Relaxed structures from a DFT study of gaseous Ti(OtBu)2; name: bis(tert-butoxo)titanium

They can include metastable forms and fragments. An ion may have rearranged or come apart. Learned potentials proposed many of the starting structures.

The neutral form of Ti(OtBu)2 (8 C, 18 H, 2 O and 1 Ti atoms, triplet), relaxed in ωB97X-D3(BJ):
29
pbc="F F F"
Ti -0.035 0.314 -0.525
C -2.409 -2.83 -0.803
C -1.092 -2.56 -1.536
C -1.304 -2.589 -3.053
C -0.025 -3.578 -1.122
O -0.64 -1.271 -1.179
H -2.807 -3.827 -1.051
H -3.16 -2.075 -1.082
H -2.254 -2.778 0.287
H -0.359 -2.363 -3.572
H -1.659 -3.578 -3.386
H -2.049 -1.833 -3.346
H 0.927 -3.356 -1.629
H -0.33 -4.604 -1.383
H 0.142 -3.53 -0.034
C 0.991 4.015 0.774
C 1.084 2.629 1.421
C 0.223 2.566 2.686
C 2.54 2.281 1.743
O 0.593 1.679 0.5
H 1.364 4.797 1.454
H -0.055 4.244 0.518
H 1.588 4.041 -0.151
H 0.272 1.559 3.128
H -0.828 2.786 2.44
H 0.565 3.295 3.438
H 2.601 1.272 2.18
H 2.973 2.998 2.459
H 3.146 2.297 0.823

The cation of Ti(OtBu)2 (8 C, 18 H, 2 O and 1 Ti atoms, charge +1, doublet), relaxed in ωB97X-D3(BJ):
29
pbc="F F F"
Ti 0.704 0.614 -1.614
C -1.983 -1.727 -0.364
C -0.905 -2.107 -1.373
C -1.5 -2.578 -2.696
C 0.083 -3.117 -0.798
O -0.148 -0.895 -1.659
H -2.587 -2.61 -0.107
H -2.656 -0.962 -0.78
H -1.53 -1.341 0.563
H -0.706 -2.803 -3.425
H -2.086 -3.495 -2.537
H -2.169 -1.814 -3.119
H 0.884 -3.337 -1.521
H -0.436 -4.059 -0.567
H 0.533 -2.737 0.132
C 0.473 3.634 0.986
C 1.022 2.216 1.098
C 0.158 1.337 1.998
C 2.487 2.202 1.522
O 0.966 1.637 -0.237
H 0.494 4.121 1.972
H -0.57 3.624 0.632
H 1.081 4.236 0.294
H 0.546 0.306 2.022
H -0.884 1.321 1.643
H 0.164 1.728 3.026
H 2.877 1.173 1.55
H 2.589 2.634 2.529
H 3.101 2.799 0.83

The anion of Ti(OtBu)2 (8 C, 18 H, 2 O and 1 Ti atoms, charge -1, doublet), relaxed in ωB97X-D3(BJ):
29
pbc="F F F"
Ti -0.065 0.016 0.019
C -0.932 -3.828 -0.714
C -1.113 -2.584 -1.599
C -2.599 -2.405 -1.951
C -0.285 -2.733 -2.885
O -0.674 -1.465 -0.904
H -1.268 -4.747 -1.225
H -1.506 -3.705 0.219
H 0.131 -3.937 -0.443
H -2.727 -1.498 -2.563
H -2.996 -3.273 -2.507
H -3.184 -2.273 -1.027
H -0.398 -1.828 -3.504
H -0.598 -3.613 -3.475
H 0.782 -2.834 -2.629
C 0.862 3.849 0.756
C 1.096 2.588 1.604
C 0.38 2.729 2.957
C 2.603 2.381 1.828
O 0.582 1.488 0.932
H 1.256 4.755 1.25
H -0.217 3.978 0.576
H 1.355 3.732 -0.223
H 0.53 1.813 3.551
H -0.702 2.851 2.792
H 0.756 3.594 3.532
H 2.766 1.462 2.414
H 3.059 3.234 2.361
H 3.107 2.254 0.856
